Relaxed structures from a DFT study of the Σ43 (761)[-111] symmetric tilt grain boundary in fcc Ir

They can include metastable forms and reference structures, such as a clean host or a free molecule. Learned potentials proposed many of the starting structures, and made any amorphous part.

One form of the boundary (Ir116), relaxed in r2SCAN:
116
Lattice="6.6597 0 0 2.2199 10.2933 0 0 0 24.619" pbc="T T T"
Ir 6.666 0.336 0.287
Ir 4.468 1.89 0.652
Ir 2.221 3.462 0.813
Ir 6.663 5.029 0.92
Ir 4.429 6.581 1.033
Ir 2.211 8.131 1.191
Ir 6.639 9.658 1.428
Ir 2.229 0.955 1.857
Ir 6.667 2.487 2.058
Ir 4.454 4.065 2.214
Ir 2.216 5.632 2.336
Ir 6.646 7.18 2.463
Ir 4.423 8.732 2.651
Ir 0 0 2.981
Ir 4.457 1.561 3.31
Ir 2.233 3.114 3.498
Ir 6.664 4.661 3.625
Ir 4.425 6.229 3.747
Ir 2.212 7.807 3.903
Ir 6.651 9.339 4.104
Ir 2.24 0.636 4.533
Ir 6.669 2.162 4.77
Ir 4.45 3.712 4.928
Ir 2.217 5.264 5.041
Ir 6.658 6.831 5.148
Ir 4.412 8.403 5.309
Ir 2.213 9.958 5.674
Ir 4.452 1.228 6.064
Ir 2.233 2.774 6.221
Ir 6.66 4.293 6.363
Ir 4.443 5.874 6.447
Ir 2.216 7.447 6.542
Ir 6.609 8.984 6.673
Ir 2.23 0.333 7.259
Ir 6.672 1.797 7.522
Ir 4.443 3.369 7.713
Ir 2.22 4.947 7.778
Ir 6.665 6.526 7.815
Ir 4.441 8.096 7.89
Ir 4.555 1.103 9.135
Ir 2.23 2.382 9.135
Ir 6.691 4.059 9.135
Ir 4.449 5.671 9.135
Ir 2.244 7.283 9.135
Ir 6.912 8.877 9.135
Ir 2.713 9.945 9.135
Ir 4.441 8.096 10.381
Ir 2.22 4.947 10.492
Ir 6.665 6.526 10.456
Ir 4.443 3.369 10.558
Ir 6.672 1.797 10.749
Ir 2.23 0.333 11.012
Ir 6.609 8.984 11.597
Ir 2.216 7.447 11.728
Ir 4.443 5.874 11.824
Ir 6.66 4.293 11.908
Ir 2.233 2.774 12.05
Ir 4.452 1.228 12.206
Ir 2.213 9.958 12.597
Ir 4.412 8.403 12.962
Ir 6.658 6.831 13.122
Ir 2.217 5.264 13.23
Ir 4.45 3.712 13.343
Ir 6.669 2.162 13.5
Ir 2.24 0.636 13.738
Ir 6.651 9.339 14.166
Ir 2.212 7.807 14.368
Ir 4.425 6.229 14.523
Ir 6.664 4.661 14.645
Ir 2.233 3.114 14.772
Ir 4.457 1.561 14.96
Ir 0 0 15.29
Ir 4.423 8.732 15.62
Ir 6.646 7.18 15.808
Ir 2.216 5.632 15.935
Ir 4.454 4.065 16.057
Ir 6.667 2.487 16.212
Ir 2.229 0.955 16.414
Ir 6.639 9.658 16.842
Ir 2.211 8.131 17.08
Ir 4.429 6.581 17.237
Ir 6.663 5.029 17.35
Ir 2.221 3.462 17.458
Ir 4.468 1.89 17.618
Ir 6.666 0.336 17.984
Ir 4.427 9.065 18.374
Ir 6.646 7.519 18.53
Ir 2.22 6 18.672
Ir 4.437 4.419 18.756
Ir 6.664 2.846 18.852
Ir 2.27 1.309 18.983
Ir 6.65 9.96 19.569
Ir 2.208 8.496 19.831
Ir 4.436 6.924 20.022
Ir 2.215 3.767 20.124
Ir 6.659 5.346 20.088
Ir 4.439 2.198 20.199
Ir 6.167 0.349 21.445
Ir 1.967 1.416 21.445
Ir 6.636 3.01 21.445
Ir 4.43 4.622 21.445
Ir 2.189 6.234 21.445
Ir 6.649 7.911 21.445
Ir 4.324 9.19 21.445
Ir 4.439 2.198 22.69
Ir 2.215 3.767 22.765
Ir 6.659 5.346 22.802
Ir 4.436 6.924 22.867
Ir 2.208 8.496 23.058
Ir 6.65 9.96 23.321
Ir 2.27 1.309 23.907
Ir 6.664 2.846 24.038
Ir 4.437 4.419 24.133
Ir 2.22 6 24.217
Ir 6.646 7.519 24.359
Ir 4.427 9.065 24.516

One form of the boundary (Ir230), relaxed in r2SCAN:
230
Lattice="13.3194 0 0 2.2199 10.2933 0 0 0 24.4433" pbc="T T T"
Ir 1.117 3.885 0.005
Ir 5.543 5.444 0.118
Ir 12.202 5.451 0.133
Ir 3.331 7.012 0.237
Ir 9.975 7.018 0.258
Ir 7.765 8.575 0.447
Ir 14.419 8.573 0.415
Ir 5.551 10.139 0.783
Ir 12.215 10.133 0.77
Ir 1.118 1.387 1.102
Ir 7.786 1.394 1.098
Ir 5.567 2.941 1.277
Ir 12.208 2.93 1.294
Ir 3.335 4.468 1.402
Ir 9.984 4.483 1.421
Ir 7.761 6.053 1.527
Ir 14.429 6.051 1.512
Ir 5.549 7.633 1.653
Ir 12.185 7.644 1.68
Ir 3.31 9.157 1.805
Ir 9.977 9.17 1.983
Ir 5.577 0.45 2.268
Ir 12.204 0.46 2.379
Ir 3.348 1.993 2.543
Ir 9.998 1.988 2.583
Ir 1.11 3.527 2.71
Ir 7.774 3.507 2.746
Ir 5.555 5.077 2.821
Ir 12.207 5.083 2.825
Ir 3.346 6.653 2.887
Ir 9.98 6.663 2.914
Ir 7.728 8.224 3.043
Ir 14.411 8.22 3.015
Ir 12.169 9.788 3.494
Ir 5.663 9.88 3.604
Ir 7.755 1 3.841
Ir 1.161 1.117 3.855
Ir 5.551 2.565 4.067
Ir 12.196 2.551 4.097
Ir 3.329 4.134 4.15
Ir 9.995 4.155 4.164
Ir 7.772 5.747 4.203
Ir 14.425 5.714 4.194
Ir 5.562 7.326 4.267
Ir 12.201 7.296 4.267
Ir 3.331 8.855 4.319
Ir 5.633 0.326 5.527
Ir 12.527 0.309 5.526
Ir 9.952 1.371 5.527
Ir 3.344 1.599 5.526
Ir 7.808 3.241 5.527
Ir 1.148 3.255 5.527
Ir 5.555 4.881 5.527
Ir 12.206 4.868 5.527
Ir 3.335 6.449 5.527
Ir 10.029 6.512 5.527
Ir 14.447 8.024 5.527
Ir 8.022 8.087 5.527
Ir 10.49 9.261 5.527
Ir 3.329 8.856 6.735
Ir 5.561 7.327 6.787
Ir 12.201 7.295 6.787
Ir 3.329 4.134 6.904
Ir 9.995 4.154 6.89
Ir 7.772 5.747 6.851
Ir 14.425 5.714 6.859
Ir 5.55 2.565 6.987
Ir 12.197 2.551 6.956
Ir 7.755 1 7.213
Ir 1.161 1.118 7.199
Ir 5.662 9.881 7.449
Ir 12.168 9.788 7.56
Ir 7.728 8.224 8.011
Ir 14.41 8.219 8.039
Ir 9.98 6.663 8.14
Ir 5.555 5.077 8.233
Ir 12.207 5.083 8.229
Ir 3.345 6.653 8.166
Ir 1.11 3.527 8.344
Ir 7.774 3.507 8.308
Ir 3.347 1.994 8.511
Ir 9.998 1.988 8.471
Ir 12.204 0.46 8.675
Ir 5.577 0.45 8.786
Ir 9.976 9.17 9.071
Ir 3.31 9.157 9.25
Ir 5.548 7.633 9.4
Ir 12.184 7.644 9.373
Ir 7.761 6.053 9.527
Ir 14.429 6.051 9.542
Ir 9.983 4.483 9.633
Ir 3.335 4.468 9.652
Ir 5.567 2.941 9.777
Ir 12.208 2.93 9.76
Ir 1.118 1.387 9.951
Ir 7.786 1.394 9.955
Ir 5.551 10.138 10.271
Ir 12.215 10.132 10.284
Ir 7.765 8.575 10.607
Ir 14.419 8.573 10.639
Ir 3.331 7.011 10.817
Ir 9.975 7.017 10.796
Ir 5.542 5.444 10.936
Ir 12.201 5.451 10.92
Ir 1.117 3.885 11.048
Ir 7.78 3.889 11.064
Ir 3.34 2.321 11.234
Ir 9.994 2.336 11.194
Ir 12.221 0.791 11.405
Ir 5.56 0.78 11.49
Ir 9.98 9.513 11.785
Ir 3.318 9.502 11.871
Ir 12.199 7.972 12.042
Ir 5.545 7.957 12.082
Ir 7.759 6.404 12.211
Ir 14.422 6.408 12.227
Ir 9.997 4.849 12.34
Ir 3.338 4.842 12.355
Ir 5.564 3.276 12.48
Ir 12.209 3.282 12.459
Ir 1.12 1.72 12.637
Ir 7.774 1.718 12.669
Ir 3.324 0.161 12.991
Ir 9.988 0.155 13.005
Ir 7.753 8.899 13.32
Ir 14.422 8.906 13.324
Ir 3.331 7.363 13.516
Ir 9.972 7.353 13.499
Ir 5.556 5.81 13.642
Ir 12.204 5.825 13.624
Ir 1.11 4.242 13.734
Ir 7.778 4.24 13.749
Ir 3.355 2.649 13.902
Ir 9.991 2.66 13.875
Ir 12.229 1.136 14.027
Ir 5.563 1.123 14.204
Ir 9.963 9.844 14.489
Ir 3.335 9.833 14.601
Ir 5.541 8.305 14.804
Ir 12.192 8.3 14.764
Ir 14.429 6.767 14.932
Ir 3.332 5.21 15.047
Ir 9.984 5.216 15.043
Ir 7.765 6.786 14.968
Ir 5.559 3.63 15.136
Ir 12.194 3.641 15.109
Ir 1.129 2.074 15.237
Ir 7.812 2.069 15.265
Ir 3.371 0.506 15.716
Ir 9.877 0.413 15.825
Ir 14.378 9.176 16.076
Ir 7.784 9.293 16.063
Ir 3.343 7.743 16.319
Ir 9.989 7.728 16.289
Ir 7.767 4.546 16.424
Ir 1.114 4.579 16.416
Ir 5.544 6.139 16.385
Ir 12.211 6.159 16.372
Ir 12.208 1.438 16.54
Ir 3.338 2.998 16.488
Ir 9.977 2.967 16.488
Ir 5.049 1.032 17.748
Ir 7.518 2.207 17.749
Ir 1.092 2.27 17.749
Ir 5.511 3.781 17.749
Ir 12.205 3.845 17.749
Ir 3.333 5.425 17.749
Ir 9.985 5.412 17.749
Ir 14.391 7.038 17.748
Ir 7.731 7.052 17.749
Ir 12.195 8.695 17.748
Ir 5.587 8.922 17.748
Ir 3.012 9.984 17.748
Ir 9.907 9.967 17.748
Ir 12.21 1.437 18.957
Ir 3.338 2.998 19.009
Ir 9.978 2.966 19.009
Ir 7.767 4.546 19.073
Ir 1.114 4.579 19.081
Ir 5.544 6.139 19.112
Ir 12.211 6.159 19.125
Ir 3.343 7.743 19.178
Ir 9.989 7.728 19.208
Ir 14.378 9.175 19.42
Ir 7.784 9.293 19.434
Ir 9.877 0.412 19.671
Ir 3.371 0.506 19.781
Ir 7.812 2.069 20.232
Ir 1.129 2.074 20.26
Ir 5.559 3.63 20.361
Ir 12.194 3.641 20.388
Ir 3.332 5.211 20.45
Ir 9.984 5.216 20.454
Ir 7.765 6.786 20.529
Ir 14.429 6.766 20.566
Ir 5.541 8.305 20.693
Ir 12.192 8.299 20.733
Ir 3.335 9.833 20.896
Ir 9.963 9.844 21.008
Ir 5.563 1.123 21.293
Ir 12.23 1.137 21.471
Ir 3.355 2.649 21.595
Ir 9.991 2.661 21.622
Ir 7.778 4.24 21.748
Ir 1.11 4.243 21.764
Ir 5.556 5.81 21.855
Ir 12.204 5.825 21.874
Ir 3.332 7.363 21.981
Ir 9.972 7.353 21.998
Ir 7.754 8.899 22.177
Ir 14.422 8.906 22.173
Ir 3.324 0.161 22.506
Ir 9.988 0.155 22.492
Ir 7.774 1.718 22.828
Ir 1.12 1.721 22.86
Ir 5.565 3.276 23.017
Ir 12.209 3.282 23.038
Ir 3.338 4.842 23.142
Ir 9.997 4.849 23.157
Ir 7.759 6.404 23.286
Ir 14.422 6.408 23.27
Ir 5.546 7.957 23.415
Ir 12.2 7.972 23.455
Ir 3.318 9.502 23.626
Ir 9.98 9.513 23.712
Ir 5.56 0.78 24.007
Ir 12.221 0.791 24.093
Ir 3.34 2.321 24.264
Ir 9.994 2.336 24.303
Ir 7.78 3.889 24.433

One form of the boundary (Ir114), relaxed in r2SCAN:
114
Lattice="6.6597 0 0 2.2199 10.2933 0 0 0 24.3789" pbc="T T T"
Ir 5.551 5.624 0.007
Ir 3.315 7.171 0.166
Ir 7.755 8.737 0.354
Ir 3.33 0 0.649
Ir 1.125 1.556 0.943
Ir 5.564 3.123 1.131
Ir 3.328 4.669 1.29
Ir 7.751 6.226 1.432
Ir 5.537 7.79 1.623
Ir 3.332 9.343 1.855
Ir 5.559 0.624 2.128
Ir 3.34 2.163 2.376
Ir 1.114 3.703 2.571
Ir 5.55 5.268 2.721
Ir 3.323 6.835 2.839
Ir 7.748 8.412 3.008
Ir 5.536 9.944 3.333
Ir 1.136 1.198 3.647
Ir 5.566 2.752 3.834
Ir 3.336 4.282 3.996
Ir 7.771 5.854 4.114
Ir 5.539 7.433 4.341
Ir 3.299 8.974 4.499
Ir 5.595 0.257 4.775
Ir 3.344 1.779 5.095
Ir 1.102 3.28 5.372
Ir 5.555 4.908 5.43
Ir 3.346 6.476 5.467
Ir 7.726 8.035 5.563
Ir 1.288 0.906 6.743
Ir 5.548 2.266 6.743
Ir 3.375 4.015 6.743
Ir 7.772 5.612 6.743
Ir 4.383 8.615 6.743
Ir 6.301 10.088 6.743
Ir 7.726 8.035 7.924
Ir 3.346 6.476 8.019
Ir 1.102 3.28 8.115
Ir 5.555 4.908 8.056
Ir 3.344 1.779 8.391
Ir 5.595 0.257 8.711
Ir 3.299 8.974 8.987
Ir 5.539 7.433 9.146
Ir 7.771 5.854 9.373
Ir 3.336 4.282 9.491
Ir 5.566 2.752 9.653
Ir 1.136 1.198 9.839
Ir 5.536 9.944 10.154
Ir 7.748 8.412 10.478
Ir 3.323 6.835 10.647
Ir 5.55 5.268 10.766
Ir 1.114 3.703 10.915
Ir 3.34 2.163 11.111
Ir 5.559 0.624 11.359
Ir 3.332 9.343 11.632
Ir 5.537 7.79 11.863
Ir 7.751 6.226 12.055
Ir 3.328 4.669 12.196
Ir 5.564 3.123 12.355
Ir 1.125 1.556 12.543
Ir 3.33 0 12.838
Ir 7.755 8.737 13.133
Ir 3.315 7.171 13.321
Ir 5.551 5.624 13.48
Ir 1.129 4.067 13.621
Ir 3.343 2.504 13.813
Ir 5.548 0.95 14.044
Ir 3.321 9.669 14.317
Ir 5.54 8.131 14.565
Ir 7.766 6.591 14.761
Ir 3.33 5.025 14.91
Ir 5.557 3.459 15.029
Ir 1.131 1.881 15.198
Ir 3.343 0.349 15.522
Ir 7.744 9.095 15.837
Ir 3.314 7.541 16.023
Ir 5.544 6.011 16.185
Ir 1.109 4.439 16.303
Ir 3.34 2.86 16.53
Ir 5.581 1.32 16.689
Ir 3.284 10.037 16.965
Ir 5.536 8.514 17.285
Ir 3.325 5.385 17.62
Ir 7.778 7.013 17.561
Ir 5.533 3.817 17.657
Ir 1.154 2.258 17.752
Ir 2.579 0.205 18.933
Ir 4.497 1.678 18.933
Ir 1.107 4.682 18.933
Ir 5.504 6.278 18.933
Ir 3.332 8.027 18.933
Ir 7.592 9.387 18.933
Ir 1.154 2.258 20.113
Ir 5.533 3.817 20.209
Ir 3.325 5.385 20.246
Ir 7.778 7.013 20.304
Ir 5.536 8.514 20.581
Ir 3.284 10.037 20.901
Ir 5.581 1.32 21.177
Ir 3.34 2.86 21.335
Ir 1.109 4.439 21.563
Ir 5.544 6.011 21.68
Ir 3.314 7.541 21.842
Ir 7.744 9.095 22.029
Ir 3.343 0.349 22.343
Ir 1.131 1.881 22.668
Ir 5.557 3.459 22.837
Ir 3.33 5.025 22.956
Ir 7.766 6.591 23.105
Ir 5.54 8.131 23.3
Ir 3.321 9.669 23.548
Ir 5.548 0.95 23.821
Ir 3.343 2.504 24.053
Ir 1.129 4.067 24.244

One form of the boundary (Ir114), relaxed in r2SCAN:
114
Lattice="6.6597 0 0 2.2199 10.2933 0 0 0 24.3258" pbc="T T T"
Ir 7.782 7.484 0.071
Ir 5.558 9.035 0.237
Ir 1.103 0.306 0.399
Ir 5.538 1.86 0.6
Ir 3.319 3.415 0.807
Ir 1.118 4.988 1.049
Ir 5.56 6.529 1.287
Ir 3.344 8.088 1.474
Ir 7.772 9.64 1.686
Ir 3.315 0.886 1.82
Ir 1.084 2.478 1.971
Ir 5.526 4.015 2.254
Ir 3.35 5.569 2.512
Ir 7.802 7.131 2.752
Ir 5.567 8.669 2.933
Ir 3.309 10.232 3.09
Ir 5.521 1.483 3.316
Ir 3.349 3.02 3.461
Ir 1.099 4.625 3.668
Ir 5.623 6.168 3.942
Ir 3.33 7.76 4.156
Ir 7.766 9.255 4.436
Ir 3.326 0.526 4.484
Ir 1.036 2.09 4.555
Ir 4.647 2.498 5.772
Ir 2.541 3.927 5.772
Ir 6.262 4.339 5.772
Ir 3.903 5.866 5.772
Ir 7.852 6.774 5.772
Ir 5.579 8.374 5.772
Ir 3.331 9.958 5.772
Ir 1.036 2.09 6.989
Ir 3.326 0.526 7.06
Ir 7.766 9.255 7.108
Ir 3.33 7.76 7.388
Ir 5.623 6.168 7.602
Ir 1.099 4.625 7.876
Ir 3.349 3.02 8.083
Ir 5.521 1.483 8.228
Ir 3.309 10.232 8.454
Ir 5.567 8.669 8.611
Ir 7.802 7.131 8.792
Ir 3.35 5.569 9.032
Ir 5.526 4.015 9.29
Ir 1.084 2.478 9.573
Ir 3.315 0.886 9.724
Ir 7.772 9.64 9.858
Ir 3.344 8.088 10.07
Ir 5.56 6.529 10.257
Ir 1.118 4.988 10.495
Ir 3.319 3.415 10.737
Ir 5.538 1.86 10.944
Ir 1.103 0.306 11.145
Ir 5.558 9.035 11.307
Ir 7.782 7.484 11.473
Ir 3.338 5.921 11.744
Ir 5.541 4.372 11.962
Ir 1.097 2.809 12.234
Ir 3.322 1.258 12.4
Ir 7.776 9.988 12.561
Ir 3.341 8.433 12.763
Ir 5.56 6.878 12.97
Ir 7.762 5.305 13.212
Ir 3.32 3.764 13.45
Ir 5.535 2.205 13.637
Ir 1.108 0.654 13.849
Ir 5.565 9.407 13.983
Ir 7.796 7.815 14.134
Ir 3.354 6.279 14.417
Ir 5.53 4.725 14.675
Ir 1.077 3.163 14.915
Ir 3.313 1.624 15.096
Ir 5.571 0.061 15.253
Ir 3.359 8.81 15.479
Ir 5.531 7.273 15.624
Ir 7.781 5.669 15.831
Ir 3.257 4.125 16.105
Ir 5.549 2.534 16.319
Ir 1.113 1.039 16.599
Ir 5.553 9.768 16.647
Ir 7.843 8.203 16.718
Ir 5.549 0.336 17.935
Ir 3.301 1.919 17.935
Ir 1.028 3.519 17.935
Ir 4.977 4.427 17.935
Ir 2.617 5.954 17.935
Ir 6.339 6.366 17.935
Ir 4.233 7.795 17.935
Ir 7.843 8.203 19.152
Ir 5.553 9.768 19.223
Ir 1.113 1.039 19.271
Ir 5.549 2.534 19.551
Ir 3.257 4.125 19.765
Ir 7.781 5.669 20.039
Ir 5.531 7.273 20.245
Ir 3.359 8.81 20.391
Ir 5.571 0.061 20.617
Ir 3.313 1.624 20.774
Ir 1.077 3.163 20.955
Ir 5.53 4.725 21.195
Ir 3.354 6.279 21.453
Ir 7.796 7.815 21.736
Ir 5.565 9.407 21.887
Ir 1.108 0.654 22.021
Ir 5.535 2.205 22.233
Ir 3.32 3.764 22.42
Ir 7.762 5.305 22.657
Ir 5.56 6.878 22.9
Ir 3.341 8.433 23.107
Ir 7.776 9.988 23.308
Ir 3.322 1.258 23.469
Ir 1.097 2.809 23.636
Ir 5.541 4.372 23.907
Ir 3.338 5.921 24.125

The cleaved cell (Ir116), relaxed in r2SCAN:
116
Lattice="6.6597 0 0 2.2199 10.2933 0 0 0 37.619" pbc="T T F"
Ir 4.545 7.688 6.934
Ir 6.702 6.177 7.125
Ir 2.233 4.609 7.288
Ir 4.471 3.018 7.491
Ir 6.671 1.458 7.685
Ir 4.414 10.155 7.845
Ir 6.671 8.626 8.06
Ir 2.262 7.089 8.192
Ir 4.45 5.492 8.35
Ir 6.693 3.954 8.553
Ir 2.241 2.384 8.711
Ir 4.436 0.828 8.938
Ir 2.196 9.584 9.171
Ir 4.429 8.049 9.474
Ir 6.674 6.483 9.7
Ir 2.236 4.946 9.883
Ir 4.458 3.389 10.066
Ir 6.665 1.824 10.256
Ir 2.234 0.284 10.475
Ir 6.68 9.017 10.715
Ir 2.242 7.465 10.921
Ir 4.45 5.901 11.127
Ir 6.672 4.347 11.306
Ir 2.23 2.779 11.472
Ir 4.448 1.22 11.687
Ir 2.222 9.957 11.93
Ir 4.446 8.4 12.149
Ir 6.674 6.844 12.353
Ir 2.235 5.286 12.54
Ir 4.461 3.725 12.717
Ir 6.673 2.169 12.903
Ir 2.226 0.612 13.114
Ir 6.654 9.347 13.388
Ir 2.225 7.805 13.616
Ir 4.449 6.251 13.818
Ir 6.678 4.693 13.988
Ir 2.237 3.134 14.153
Ir 4.454 1.574 14.343
Ir 0.006 0.005 14.61
Ir 4.445 8.756 14.872
Ir 6.666 7.207 15.093
Ir 2.233 5.655 15.255
Ir 4.463 4.098 15.417
Ir 6.671 2.521 15.585
Ir 2.219 0.966 15.784
Ir 6.659 9.696 16.091
Ir 2.227 8.161 16.345
Ir 4.444 6.612 16.532
Ir 6.677 5.066 16.684
Ir 2.232 3.496 16.819
Ir 4.47 1.912 16.987
Ir 6.67 0.37 17.325
Ir 4.443 9.109 17.643
Ir 6.657 7.559 17.833
Ir 2.231 6.046 18.009
Ir 4.446 4.471 18.108
Ir 6.668 2.888 18.211
Ir 2.27 1.334 18.35
Ir 6.678 10.03 18.823
Ir 2.215 8.529 19.109
Ir 4.457 6.983 19.331
Ir 6.668 5.402 19.426
Ir 2.221 3.812 19.473
Ir 4.439 2.244 19.557
Ir 6.167 0.329 20.774
Ir 1.927 1.468 20.802
Ir 6.622 3.076 20.799
Ir 4.432 4.692 20.796
Ir 2.195 6.313 20.79
Ir 6.668 8.055 20.79
Ir 4.25 9.229 20.775
Ir 4.427 2.271 22.035
Ir 2.215 3.836 22.107
Ir 6.664 5.424 22.141
Ir 4.456 7.001 22.219
Ir 2.213 8.551 22.445
Ir 6.664 10.043 22.715
Ir 2.274 1.348 23.246
Ir 6.668 2.911 23.382
Ir 4.442 4.496 23.48
Ir 2.228 6.068 23.566
Ir 6.651 7.577 23.74
Ir 4.432 9.119 23.923
Ir 6.655 0.384 24.244
Ir 4.463 1.931 24.603
Ir 2.223 3.507 24.774
Ir 6.673 5.081 24.901
Ir 4.441 6.634 25.045
Ir 2.223 8.186 25.222
Ir 6.65 9.723 25.475
Ir 2.213 0.997 25.808
Ir 6.665 2.55 26.001
Ir 4.454 4.122 26.169
Ir 2.226 5.693 26.293
Ir 6.657 7.244 26.446
Ir 4.442 8.805 26.679
Ir 6.661 0.056 26.926
Ir 4.455 1.627 27.219
Ir 2.233 3.171 27.408
Ir 6.674 4.733 27.564
Ir 4.441 6.288 27.717
Ir 2.214 7.826 27.892
Ir 6.62 9.384 28.143
Ir 2.184 0.632 28.537
Ir 6.655 2.171 28.752
Ir 4.466 3.734 28.931
Ir 2.249 5.304 29.045
Ir 6.664 6.85 29.225
Ir 4.461 8.425 29.402
Ir 2.205 9.966 29.562
Ir 4.403 1.202 29.827
Ir 2.237 2.817 29.975
Ir 6.695 4.384 30.14
Ir 4.448 5.968 30.32
Ir 2.243 7.521 30.479
Ir 6.736 9.022 30.685

The cleaved cell (Ir116), relaxed in r2SCAN:
116
Lattice="6.6597 0 0 2.2199 10.2933 0 0 0 37.619" pbc="T T F"
Ir 6.769 6.497 6.465
Ir 2.27 4.989 6.637
Ir 4.454 3.419 6.781
Ir 6.684 1.807 6.979
Ir 2.216 0.238 7.185
Ir 6.629 8.95 7.378
Ir 2.237 7.433 7.594
Ir 4.487 5.895 7.715
Ir 6.68 4.289 7.839
Ir 2.253 2.743 8.032
Ir 4.449 1.18 8.189
Ir 2.203 9.927 8.487
Ir 4.42 8.385 8.726
Ir 6.655 6.856 9.011
Ir 2.24 5.29 9.211
Ir 4.464 3.744 9.365
Ir 6.675 2.184 9.542
Ir 2.219 0.628 9.741
Ir 6.665 9.376 10.023
Ir 2.236 7.824 10.26
Ir 4.46 6.264 10.448
Ir 6.675 4.698 10.616
Ir 2.238 3.143 10.773
Ir 4.447 1.575 10.937
Ir 0.003 0.009 11.224
Ir 4.441 8.753 11.467
Ir 6.662 7.198 11.689
Ir 2.234 5.645 11.858
Ir 4.465 4.083 12.015
Ir 6.674 2.508 12.181
Ir 2.217 0.951 12.38
Ir 6.657 9.69 12.686
Ir 2.22 8.149 12.964
Ir 4.442 6.605 13.153
Ir 6.674 5.067 13.306
Ir 2.233 3.491 13.432
Ir 4.474 1.904 13.591
Ir 6.677 0.375 13.911
Ir 4.449 9.103 14.218
Ir 6.661 7.553 14.451
Ir 2.229 6.041 14.625
Ir 4.441 4.47 14.718
Ir 6.668 2.886 14.821
Ir 2.271 1.328 14.956
Ir 6.676 10.038 15.406
Ir 2.222 8.528 15.7
Ir 4.462 6.983 15.949
Ir 6.665 5.398 16.042
Ir 2.22 3.811 16.085
Ir 4.437 2.246 16.159
Ir 6.138 0.282 17.397
Ir 1.898 1.432 17.402
Ir 6.616 3.055 17.405
Ir 4.429 4.681 17.409
Ir 2.186 6.303 17.411
Ir 6.701 8.132 17.386
Ir 4.219 9.207 17.401
Ir 4.432 2.238 18.636
Ir 2.215 3.809 18.716
Ir 6.663 5.398 18.765
Ir 4.461 6.981 18.841
Ir 2.209 8.519 19.089
Ir 6.669 10.027 19.378
Ir 2.266 1.331 19.847
Ir 6.662 2.885 19.987
Ir 4.438 4.462 20.094
Ir 2.226 6.034 20.198
Ir 6.653 7.549 20.379
Ir 4.436 9.1 20.552
Ir 6.666 0.369 20.872
Ir 4.465 1.903 21.211
Ir 2.225 3.491 21.373
Ir 6.671 5.062 21.505
Ir 4.441 6.606 21.653
Ir 2.224 8.158 21.845
Ir 6.656 9.686 22.093
Ir 2.215 0.96 22.412
Ir 6.667 2.517 22.619
Ir 4.46 4.091 22.788
Ir 2.227 5.644 22.941
Ir 6.652 7.199 23.107
Ir 4.431 8.75 23.308
Ir 8.872 10.285 23.579
Ir 4.446 1.565 23.856
Ir 2.233 3.124 24.053
Ir 6.675 4.676 24.226
Ir 4.446 6.243 24.385
Ir 2.225 7.804 24.582
Ir 6.647 9.348 24.795
Ir 2.211 0.613 25.066
Ir 6.657 2.165 25.287
Ir 4.453 3.728 25.48
Ir 2.229 5.304 25.625
Ir 6.671 6.854 25.806
Ir 4.456 8.405 26.03
Ir 2.225 9.967 26.258
Ir 4.439 1.225 26.488
Ir 2.219 2.786 26.703
Ir 6.678 4.35 26.883
Ir 4.445 5.878 27.046
Ir 2.23 7.439 27.255
Ir 6.641 8.998 27.463
Ir 2.202 0.253 27.774
Ir 6.647 1.771 28.032
Ir 4.45 3.342 28.258
Ir 2.265 4.916 28.399
Ir 6.726 6.445 28.543
Ir 4.429 8.074 28.705
Ir 2.157 9.587 28.916
Ir 4.403 0.8 29.126
Ir 2.224 2.413 29.269
Ir 6.686 3.98 29.452
Ir 4.502 5.571 29.695
Ir 2.255 7.188 29.907
Ir 6.644 8.575 30.086
Ir 4.633 7.564 31.154
